Relaxed structures from a DFT study of Br on Se's site in free-standing monolayer 2H-WSe2

They can include metastable forms and reference structures, such as a clean host or a free molecule. Learned potentials proposed many of the starting structures, and made any amorphous part.

A slab (BrSe71W36, charge -2, net moment 1 μB), relaxed in HSE06:
108
Lattice="19.7233 0 0 -9.8616 17.0809 0 0 0 19" pbc="T T F"
Se 0 1.917 7.238
Se 3.306 1.887 7.335
Se 16.419 1.888 7.337
Se -1.659 4.742 7.321
Se 1.659 4.743 7.319
Se 6.577 1.89 7.383
Se 9.862 1.894 7.39
Se 13.147 1.89 7.383
Se 4.938 4.747 7.368
Se 8.221 4.742 7.387
Se 11.503 4.742 7.387
Se 14.786 4.747 7.368
Se -3.29 7.6 7.369
Se 0 7.589 7.361
Se 3.29 7.599 7.368
Se 6.576 7.596 7.39
Se 9.862 7.595 7.396
Se 13.148 7.596 7.39
Se -4.936 10.447 7.396
Se -1.645 10.445 7.385
Se 1.645 10.444 7.385
Se 4.935 10.447 7.396
Se 8.216 10.443 7.409
Se 11.507 10.444 7.409
Se -6.585 13.303 7.401
Se -3.297 13.292 7.403
Se 0 13.289 7.392
Se 3.296 13.292 7.403
Se 6.585 13.303 7.401
Se 9.862 13.277 7.411
Se -4.96 16.134 7.399
Se -1.65 16.13 7.393
Se 1.65 16.13 7.393
Se 4.96 16.134 7.399
Se -8.342 16.2 7.532
Se 8.341 16.199 7.532
W 1.623 2.796 8.923
W 18.102 2.795 8.926
W 4.922 2.849 9.024
W 8.215 2.843 9.047
W 11.508 2.843 9.047
W 14.801 2.849 9.025
W -3.284 5.691 9.012
W 0 5.663 8.989
W 3.284 5.69 9.011
W 6.572 5.691 9.04
W 13.152 5.691 9.04
W -4.923 8.539 9.046
W -1.641 8.534 9.03
W 1.641 8.534 9.03
W 4.923 8.538 9.046
W 0 11.387 9.048
W 3.283 0.033 9.063
W 9.862 -0.001 9.051
W 16.439 0.033 9.064
W 9.862 5.691 9.05
W 8.215 8.537 9.057
W 11.508 8.537 9.058
W -6.567 11.4 9.065
W -3.286 11.386 9.054
W 3.286 11.386 9.053
W 6.567 11.399 9.064
W 9.862 11.386 9.071
W -4.941 14.243 9.066
W -1.643 14.235 9.055
W 1.643 14.235 9.055
W 4.941 14.243 9.066
W 8.23 14.185 9.086
W 11.492 14.186 9.086
W -3.298 17.078 9.05
W 3.298 17.078 9.05
W -0.001 0.365 9.219
Se -1.616 4.661 10.633
Se 1.615 4.66 10.633
Se 3.227 1.932 10.687
Se 6.553 1.903 10.7
Se 9.862 1.898 10.708
Se 13.17 1.903 10.701
Se 16.495 1.932 10.687
Se 4.911 4.742 10.685
Se 8.211 4.742 10.706
Se 11.512 4.742 10.706
Se 14.812 4.742 10.686
Se 0 7.546 10.672
Se -3.27 7.569 10.693
Se 3.27 7.568 10.693
Se 6.563 7.583 10.707
Se 9.862 7.586 10.715
Se 13.16 7.583 10.707
Se -4.924 10.431 10.714
Se -1.639 10.423 10.703
Se 1.639 10.423 10.703
Se 4.924 10.431 10.714
Se 8.21 10.431 10.722
Se 11.513 10.431 10.722
Se -6.567 13.289 10.745
Se -3.287 13.286 10.715
Se 0 13.281 10.713
Se 3.287 13.286 10.715
Se 6.566 13.288 10.744
Se -1.649 16.136 10.711
Se 1.649 16.136 10.711
Se 4.947 16.15 10.722
Se -8.242 16.153 10.723
Se -4.948 16.15 10.721
Se 8.241 16.151 10.722
Se 9.861 13.268 10.752
Br -0.009 1.617 11.762

A slab (BrSe71W36, charge +1), relaxed in rev-vdW-DF2:
108
Lattice="19.8263 0 0 -9.9132 17.1701 0 0 0 19" pbc="T T F"
Se 0 1.908 7.836
Se 3.3 1.919 7.793
Se 6.607 1.911 7.783
Se 9.913 1.909 7.779
Se 13.219 1.91 7.783
Se 16.526 1.918 7.794
Se -1.66 4.761 7.794
Se 1.659 4.762 7.794
Se 4.958 4.771 7.787
Se 8.262 4.771 7.779
Se 11.565 4.771 7.779
Se 14.869 4.77 7.788
Se -3.306 7.628 7.783
Se 0 7.621 7.79
Se 3.307 7.629 7.784
Se 6.611 7.631 7.78
Se 9.913 7.631 7.778
Se 13.216 7.631 7.779
Se -4.958 10.492 7.779
Se -1.652 10.489 7.78
Se 1.653 10.49 7.781
Se 4.958 10.492 7.781
Se 8.262 10.492 7.78
Se 11.564 10.492 7.779
Se -6.613 13.354 7.783
Se -3.308 13.356 7.78
Se 0 13.354 7.779
Se 3.308 13.356 7.781
Se 6.613 13.354 7.784
Se 9.913 13.353 7.788
Se -8.273 16.215 7.794
Se -4.967 16.222 7.789
Se -1.655 16.218 7.78
Se 1.655 16.218 7.78
Se 4.966 16.221 7.79
Se 8.273 16.214 7.794
W 3.291 0.008 9.475
W 6.607 0.004 9.464
W 9.913 0.001 9.461
W 13.219 0.003 9.465
W 16.535 0.007 9.475
W 1.676 2.877 9.484
W 4.961 2.865 9.473
W 8.262 2.865 9.462
W 11.564 2.864 9.462
W 14.865 2.864 9.474
W 18.15 2.876 9.485
W 0 5.709 9.475
W 3.309 5.727 9.474
W 6.613 5.726 9.465
W 9.913 5.724 9.461
W 13.214 5.725 9.465
W 16.517 5.727 9.474
W -1.655 8.582 9.465
W 1.655 8.582 9.466
W 4.96 8.585 9.463
W 8.263 8.584 9.462
W 11.565 8.584 9.461
W 14.867 8.584 9.462
W -3.305 11.446 9.461
W 0 11.445 9.461
W 3.306 11.446 9.462
W 6.611 11.444 9.463
W 9.913 11.442 9.465
W 13.216 11.444 9.462
W -4.961 14.308 9.465
W -1.654 14.31 9.46
W 1.654 14.309 9.461
W 4.96 14.307 9.466
W 8.261 14.303 9.475
W 11.566 14.303 9.474
W 9.913 17.143 9.485
Se 6.618 1.908 11.148
Se 9.913 1.908 11.143
Se 13.207 1.908 11.149
Se 8.265 4.771 11.145
Se 11.562 4.771 11.146
Se -3.31 7.64 11.149
Se 0 7.632 11.147
Se 3.31 7.64 11.15
Se 6.613 7.633 11.146
Se 9.914 7.631 11.144
Se 13.214 7.633 11.146
Se -4.957 10.493 11.144
Se -1.652 10.494 11.144
Se 1.652 10.494 11.144
Se 4.957 10.493 11.145
Se 8.261 10.489 11.147
Se 11.566 10.489 11.146
Se -6.604 13.346 11.149
Se 6.604 13.346 11.15
Se -3.304 13.354 11.143
Se 0 13.355 11.141
Se 3.303 13.354 11.144
Se -4.957 16.216 11.146
Se -1.652 16.216 11.143
Se 1.651 16.216 11.143
Se 4.956 16.216 11.147
Br 0 1.909 11.222
Se 3.326 1.91 11.162
Se 16.5 1.909 11.163
Se -1.665 4.788 11.163
Se 1.664 4.788 11.163
Se 4.968 4.776 11.153
Se 14.859 4.775 11.153
Se 9.914 13.342 11.153
Se -8.251 16.197 11.163
Se 8.252 16.197 11.164

A slab (BrSe71W36, net moment 1 μB), relaxed in rev-vdW-DF2:
108
Lattice="19.8263 0 0 -9.9132 17.1701 0 0 0 19" pbc="T T F"
Se 6.602 1.91 7.743
Se 9.913 1.909 7.739
Se 13.224 1.91 7.742
Se 4.952 4.769 7.746
Se 8.259 4.769 7.737
Se 11.567 4.769 7.737
Se 14.875 4.769 7.746
Se -3.303 7.627 7.74
Se 0 7.62 7.747
Se 3.303 7.627 7.74
Se 6.607 7.628 7.734
Se 9.913 7.628 7.732
Se 13.219 7.629 7.734
Se -4.955 10.49 7.732
Se -1.651 10.489 7.735
Se 1.651 10.489 7.735
Se 4.955 10.49 7.732
Se 8.26 10.487 7.725
Se 11.566 10.488 7.725
Se -6.605 13.349 7.723
Se 6.605 13.349 7.724
Se 9.913 13.35 7.723
Se -3.304 13.356 7.731
Se 0 13.356 7.735
Se 3.304 13.356 7.731
Se -8.256 16.202 7.705
Se -4.965 16.226 7.742
Se -1.652 16.219 7.735
Se 1.652 16.219 7.735
Se 4.965 16.226 7.741
Se 8.256 16.201 7.705
Se 0 1.915 7.79
Se 3.291 1.926 7.753
Se 16.536 1.926 7.753
Se -1.652 4.758 7.752
Se 1.652 4.758 7.752
W 3.278 0.005 9.417
W 6.611 -0.001 9.42
W 9.913 -0.001 9.419
W 13.216 -0.001 9.419
W 16.548 0.005 9.416
W 4.955 2.865 9.431
W 8.26 2.863 9.42
W 11.566 2.863 9.42
W 14.871 2.865 9.431
W -3.302 5.726 9.43
W 0 5.713 9.438
W 3.302 5.726 9.431
W 6.61 5.726 9.421
W 9.913 5.723 9.417
W 13.216 5.726 9.421
W -4.959 8.586 9.416
W -1.654 8.585 9.421
W 1.654 8.585 9.421
W 4.959 8.586 9.416
W 8.261 8.585 9.412
W 11.566 8.585 9.412
W -3.304 11.448 9.413
W 0 11.446 9.415
W 3.304 11.448 9.413
W 6.612 11.444 9.409
W 9.913 11.44 9.405
W 13.214 11.445 9.409
W -8.256 14.305 9.402
W -4.959 14.306 9.411
W -1.654 14.311 9.415
W 1.654 14.311 9.415
W 4.959 14.306 9.411
W 8.256 14.305 9.402
W 9.913 17.116 9.364
W -1.663 2.886 9.455
W 1.663 2.886 9.456
Se 3.32 1.903 11.117
Se 6.614 1.905 11.104
Se 9.913 1.907 11.1
Se 13.213 1.905 11.103
Se 16.506 1.903 11.116
Se -1.662 4.795 11.131
Se 1.661 4.795 11.131
Se 4.963 4.775 11.109
Se 8.263 4.771 11.101
Se 11.564 4.771 11.1
Se 14.864 4.775 11.109
Se -3.309 7.642 11.105
Se 0 7.637 11.106
Se 3.309 7.642 11.105
Se 6.611 7.636 11.098
Se 9.913 7.634 11.095
Se 13.215 7.636 11.098
Se -4.96 10.496 11.093
Se -1.653 10.497 11.097
Se 1.653 10.497 11.098
Se 4.96 10.496 11.093
Se 8.264 10.493 11.092
Se 11.563 10.493 11.092
Se -6.612 13.353 11.091
Se -3.308 13.356 11.094
Se 0 13.356 11.095
Se 3.308 13.356 11.094
Se 6.612 13.353 11.091
Se 9.913 13.35 11.08
Se -8.277 16.206 11.092
Se -4.969 16.216 11.09
Se -1.652 16.214 11.102
Se 1.652 16.214 11.102
Se 4.969 16.216 11.089
Se 8.277 16.206 11.092
Br 0 2.009 11.295

A slab (BrSe71W36, charge -1), relaxed in r2SCAN+rVV10:
108
Lattice="19.7951 0 0 -9.8975 17.143 0 0 0 19" pbc="T T F"
Se 0.003 1.903 7.499
Se 3.248 1.943 7.736
Se 6.588 1.905 7.685
Se 9.898 1.905 7.685
Se 13.208 1.905 7.682
Se 16.55 1.944 7.732
Se -1.657 4.696 7.732
Se 1.659 4.696 7.733
Se 4.96 4.767 7.683
Se 8.249 4.76 7.689
Se 11.546 4.76 7.687
Se 14.836 4.768 7.679
Se -3.294 7.61 7.682
Se 0.001 7.588 7.685
Se 3.296 7.608 7.684
Se 6.599 7.62 7.689
Se 9.898 7.619 7.686
Se 13.197 7.621 7.687
Se -4.949 10.476 7.685
Se -1.648 10.468 7.687
Se 1.65 10.467 7.688
Se 4.951 10.475 7.686
Se 8.247 10.475 7.689
Se 11.549 10.476 7.689
Se -6.604 13.342 7.685
Se -3.306 13.338 7.688
Se 0.001 13.333 7.682
Se 3.307 13.337 7.688
Se 6.606 13.342 7.684
Se 9.899 13.322 7.683
Se -8.307 16.216 7.736
Se -4.974 16.205 7.688
Se -1.657 16.194 7.688
Se 1.658 16.194 7.687
Se 4.976 16.205 7.685
Se 8.31 16.216 7.733
W 9.898 0.002 9.348
W 11.552 2.851 9.35
W -4.941 8.57 9.35
W -3.3 11.427 9.348
W 0.001 11.428 9.347
W 3.302 11.427 9.348
W -1.649 14.285 9.348
W 1.651 14.285 9.347
W 3.285 0.008 9.363
W 6.584 0.002 9.353
W 13.213 0.002 9.35
W 16.512 0.008 9.36
W 0 0.21 9.37
W -1.464 2.75 9.367
W 1.468 2.752 9.37
W 4.971 2.888 9.359
W 8.245 2.851 9.351
W 14.825 2.888 9.355
W 0.001 5.696 9.36
W 3.338 5.716 9.358
W 6.601 5.715 9.353
W 9.898 5.714 9.351
W 13.195 5.715 9.351
W 16.458 5.717 9.355
W -1.643 8.556 9.35
W 1.645 8.556 9.351
W 4.943 8.57 9.351
W 8.249 8.571 9.352
W 11.547 8.571 9.351
W -6.595 11.435 9.351
W 6.597 11.435 9.351
W 9.898 11.426 9.354
W -4.958 14.298 9.353
W 4.96 14.298 9.351
W 8.265 14.251 9.359
W 11.532 14.251 9.359
Se 3.276 1.927 11.008
Se 6.596 1.902 11.024
Se 9.899 1.903 11.013
Se 13.202 1.902 11.021
Se 16.521 1.928 11.005
Se -1.657 4.728 11.004
Se 1.656 4.73 11.008
Se 4.964 4.77 11.032
Se 8.252 4.76 11.016
Se 11.546 4.759 11.014
Se 14.832 4.77 11.029
Se -3.295 7.616 11.021
Se 0 7.598 11.021
Se 3.296 7.617 11.023
Se 6.599 7.622 11.016
Se 9.899 7.618 11.016
Se 13.198 7.621 11.014
Se -4.947 10.475 11.013
Se -1.647 10.47 11.008
Se 1.649 10.47 11.009
Se 4.949 10.476 11.014
Se 8.246 10.474 11.016
Se 11.551 10.474 11.016
Se -6.597 13.336 11.024
Se -3.302 13.336 11.01
Se 0.001 13.333 11.011
Se 3.304 13.337 11.009
Se 6.599 13.337 11.023
Se 9.898 13.316 11.032
Se -8.279 16.2 11.008
Se -4.964 16.2 11.024
Se -1.653 16.191 11.01
Se 1.656 16.192 11.009
Se 4.967 16.201 11.021
Se 8.279 16.201 11.008
Br 0.002 1.903 11.501

A slab (BrSe71W36, charge -1), relaxed in rev-vdW-DF2:
108
Lattice="19.8263 0 0 -9.9132 17.1701 0 0 0 19" pbc="T T F"
Se 0 1.911 7.487
Se 3.252 1.946 7.718
Se 6.598 1.909 7.668
Se 9.913 1.909 7.671
Se 13.228 1.909 7.668
Se 16.573 1.946 7.718
Se -1.66 4.706 7.719
Se 1.659 4.706 7.718
Se 4.965 4.775 7.666
Se 8.261 4.769 7.673
Se 11.564 4.769 7.673
Se 14.86 4.775 7.667
Se -3.3 7.623 7.668
Se 0 7.602 7.672
Se 3.299 7.623 7.668
Se 6.608 7.633 7.673
Se 9.913 7.631 7.671
Se 13.218 7.633 7.673
Se -4.958 10.493 7.671
Se -1.652 10.485 7.673
Se 1.651 10.485 7.673
Se 4.957 10.493 7.671
Se 8.259 10.492 7.673
Se 11.566 10.492 7.673
Se 9.913 13.342 7.666
Se -6.614 13.363 7.667
Se -3.312 13.359 7.673
Se 0 13.355 7.667
Se 3.311 13.359 7.673
Se 6.614 13.363 7.667
Se -8.322 16.241 7.718
Se -4.983 16.231 7.671
Se -1.66 16.22 7.673
Se 1.659 16.22 7.673
Se 4.982 16.231 7.672
Se 8.321 16.241 7.718
W 9.913 0.002 9.349
W -3.307 11.446 9.349
W 0 11.447 9.348
W 3.306 11.446 9.349
W -1.653 14.309 9.348
W 1.652 14.309 9.348
W 3.288 0.009 9.361
W 6.593 0.003 9.353
W 13.232 0.003 9.353
W 16.537 0.009 9.362
W -0.001 0.207 9.368
W -1.477 2.76 9.371
W 1.477 2.76 9.37
W 4.977 2.891 9.358
W 8.256 2.857 9.352
W 11.57 2.857 9.352
W 14.849 2.891 9.359
W -0.001 5.707 9.362
W 3.339 5.728 9.358
W 6.61 5.725 9.353
W 9.913 5.724 9.352
W 13.215 5.725 9.353
W 16.486 5.728 9.358
W -4.95 8.584 9.352
W -1.648 8.572 9.353
W 1.647 8.572 9.353
W 4.949 8.584 9.352
W 8.261 8.585 9.353
W 11.565 8.585 9.352
W 9.913 11.444 9.353
W -6.607 11.454 9.352
W 6.606 11.454 9.352
W -4.967 14.32 9.352
W 4.966 14.32 9.353
W 8.275 14.274 9.358
W 11.55 14.274 9.357
Se 3.281 1.929 11.025
Se 6.605 1.906 11.04
Se 9.913 1.908 11.03
Se 13.221 1.906 11.04
Se 16.544 1.929 11.025
Se -1.66 4.74 11.024
Se 1.659 4.74 11.024
Se 4.97 4.778 11.047
Se 8.263 4.768 11.033
Se 11.563 4.768 11.033
Se 14.856 4.778 11.048
Se -3.301 7.63 11.04
Se 0 7.613 11.039
Se 3.3 7.63 11.04
Se 6.608 7.634 11.033
Se 9.913 7.631 11.033
Se 13.217 7.634 11.033
Se -4.957 10.494 11.03
Se -1.651 10.488 11.027
Se 1.651 10.488 11.027
Se 4.956 10.494 11.031
Se 8.258 10.492 11.033
Se 11.567 10.492 11.032
Se 9.913 13.338 11.047
Se -6.609 13.359 11.04
Se -3.309 13.359 11.026
Se 0 13.355 11.029
Se 3.308 13.359 11.027
Se 6.608 13.359 11.041
Se -8.294 16.225 11.023
Se -4.975 16.226 11.038
Se -1.658 16.218 11.027
Se 1.657 16.218 11.027
Se 4.974 16.226 11.038
Se 8.293 16.225 11.023
Br 0.001 1.908 11.513

A slab (BrSe71W36, charge -2, net moment 1 μB), relaxed in r2SCAN+rVV10:
108
Lattice="19.7951 0 0 -9.8975 17.143 0 0 0 19" pbc="T T F"
Se -0.025 1.919 7.371
Se 9.888 1.903 7.55
Se 13.189 1.897 7.527
Se 16.477 1.899 7.478
Se -1.654 4.781 7.478
Se 11.542 4.76 7.54
Se 14.84 4.766 7.514
Se -3.297 7.63 7.528
Se 0.014 7.6 7.542
Se 3.294 7.613 7.547
Se 13.196 7.625 7.54
Se -4.952 10.485 7.55
Se -1.647 10.478 7.546
Se 6.601 13.341 7.547
Se 1.649 16.188 7.546
Se 4.973 16.188 7.542
Se 6.583 1.899 7.553
Se 3.231 1.951 7.646
Se 1.67 4.658 7.633
Se 4.955 4.767 7.562
Se 8.244 4.76 7.558
Se 6.594 7.624 7.562
Se 9.894 7.621 7.552
Se 1.65 10.472 7.556
Se 4.947 10.477 7.559
Se 8.242 10.478 7.562
Se 11.547 10.48 7.558
Se -6.601 13.349 7.553
Se -3.31 13.345 7.561
Se -0.003 13.335 7.55
Se 3.303 13.335 7.556
Se 9.896 13.325 7.562
Se -8.322 16.227 7.646
Se -4.99 16.214 7.574
Se -1.665 16.194 7.561
Se 8.348 16.225 7.632
W -1.62 2.84 9.063
W 6.583 0.005 9.23
W 9.899 0 9.213
W 13.207 -0.002 9.2
W 16.509 0.029 9.195
W 8.239 2.847 9.219
W 4.989 2.887 9.237
W 11.553 2.853 9.202
W 14.849 2.859 9.172
W -0.018 5.688 9.195
W 3.338 5.737 9.232
W 6.6 5.719 9.225
W 9.903 5.713 9.213
W 13.2 5.713 9.194
W 16.495 5.711 9.172
W -4.943 8.569 9.202
W -1.643 8.563 9.2
W 1.65 8.561 9.217
W 4.934 8.573 9.223
W 8.248 8.572 9.221
W 11.551 8.567 9.213
W -6.594 11.441 9.219
W -3.298 11.428 9.213
W -0.002 11.43 9.214
W 3.297 11.43 9.219
W 6.589 11.441 9.223
W 9.894 11.425 9.225
W 8.247 14.24 9.232
W 11.541 14.236 9.237
W -4.961 14.297 9.23
W -1.65 14.286 9.218
W 1.648 14.287 9.213
W 4.958 14.291 9.217
W 3.282 0.01 9.264
W 0.033 0.278 9.296
W 1.425 2.689 9.296
Se 16.559 1.939 10.82
Se -1.647 4.69 10.82
Se 14.859 4.755 10.843
Se 3.298 1.937 10.903
Se 6.604 1.901 10.905
Se 9.906 1.905 10.873
Se 13.22 1.907 10.857
Se 1.642 4.717 10.859
Se 4.961 4.775 10.902
Se 8.257 4.761 10.88
Se 11.56 4.758 10.866
Se -3.289 7.598 10.857
Se -0.006 7.586 10.866
Se 3.289 7.625 10.902
Se 6.597 7.626 10.886
Se 9.903 7.616 10.879
Se 13.207 7.61 10.866
Se -4.945 10.469 10.873
Se -1.649 10.464 10.871
Se 1.643 10.472 10.878
Se 4.944 10.479 10.885
Se 8.242 10.474 10.886
Se 11.552 10.469 10.88
Se -6.592 13.331 10.905
Se -3.3 13.333 10.88
Se 0.001 13.333 10.88
Se 3.3 13.341 10.878
Se 6.588 13.339 10.902
Se 9.892 13.316 10.901
Se -8.277 16.175 10.903
Se -4.961 16.198 10.909
Se -1.649 16.192 10.88
Se 1.661 16.196 10.871
Se 4.974 16.213 10.865
Se 8.283 16.22 10.859
Br 0.167 1.809 11.629

A slab (BrSe71W36, charge -2, net moment 1 μB), relaxed in rev-vdW-DF2:
108
Lattice="19.8263 0 0 -9.9132 17.1701 0 0 0 19" pbc="T T F"
Se -0.016 1.917 7.366
Se 6.594 1.901 7.539
Se 9.905 1.908 7.541
Se 13.212 1.902 7.517
Se 16.512 1.912 7.476
Se -1.661 4.776 7.477
Se 8.257 4.768 7.548
Se 11.56 4.768 7.53
Se 14.862 4.774 7.507
Se -3.302 7.639 7.517
Se 0.012 7.61 7.532
Se 3.297 7.624 7.533
Se 6.604 7.634 7.55
Se 9.909 7.633 7.541
Se 13.216 7.636 7.53
Se -4.96 10.5 7.541
Se -1.65 10.493 7.535
Se 1.653 10.489 7.542
Se 4.955 10.493 7.546
Se 8.256 10.496 7.549
Se 11.565 10.498 7.548
Se -6.61 13.37 7.539
Se -3.315 13.366 7.549
Se -0.003 13.356 7.538
Se 3.308 13.356 7.542
Se 6.611 13.364 7.533
Se -1.667 16.22 7.549
Se 1.653 16.214 7.535
Se 4.981 16.217 7.532
Se 3.238 1.949 7.631
Se 1.669 4.669 7.616
Se 4.959 4.772 7.552
Se 9.912 13.351 7.551
Se -4.995 16.238 7.561
Se -8.33 16.253 7.631
Se 8.357 16.251 7.616
W -1.608 2.836 9.083
W 6.594 0.005 9.235
W 9.915 -0.001 9.218
W 13.228 0 9.206
W 16.536 0.035 9.2
W 4.994 2.883 9.241
W 8.25 2.852 9.225
W 11.573 2.859 9.209
W 14.871 2.865 9.182
W -0.023 5.694 9.2
W 3.337 5.746 9.235
W 6.608 5.727 9.229
W 9.918 5.723 9.219
W 13.218 5.723 9.202
W 16.52 5.721 9.182
W -4.95 8.58 9.209
W -1.647 8.576 9.206
W 1.653 8.576 9.22
W 4.94 8.585 9.226
W 8.259 8.586 9.226
W 11.568 8.581 9.219
W -3.303 11.446 9.218
W -0.001 11.448 9.218
W 3.302 11.448 9.223
W 9.91 11.445 9.229
W -6.606 11.461 9.225
W 6.601 11.461 9.226
W -4.968 14.319 9.235
W -1.652 14.308 9.223
W 1.651 14.308 9.218
W 4.965 14.312 9.22
W 8.257 14.269 9.235
W 11.565 14.265 9.241
W 3.29 0.008 9.269
W 0.03 0.262 9.298
W 1.44 2.704 9.298
Se 16.585 1.943 10.848
Se -1.651 4.697 10.847
Se 3.304 1.936 10.924
Se 6.613 1.903 10.928
Se 9.921 1.909 10.894
Se 13.241 1.909 10.883
Se 1.643 4.728 10.882
Se 4.964 4.78 10.92
Se 8.267 4.769 10.902
Se 11.576 4.766 10.89
Se 14.88 4.764 10.868
Se -3.294 7.61 10.883
Se -0.007 7.597 10.885
Se 3.293 7.637 10.922
Se 6.606 7.637 10.906
Se 9.916 7.629 10.901
Se 13.226 7.623 10.89
Se -4.954 10.485 10.894
Se -1.65 10.48 10.892
Se 1.647 10.488 10.899
Se 4.952 10.495 10.903
Se 8.255 10.493 10.906
Se 11.569 10.488 10.902
Se 9.908 13.343 10.92
Se -6.602 13.353 10.928
Se -3.304 13.353 10.901
Se 0.002 13.354 10.901
Se 3.305 13.362 10.899
Se 6.598 13.362 10.922
Se -8.286 16.202 10.924
Se -4.967 16.222 10.931
Se -1.651 16.217 10.901
Se 1.664 16.221 10.892
Se 4.983 16.239 10.885
Se 8.292 16.245 10.882
Br 0.175 1.807 11.634
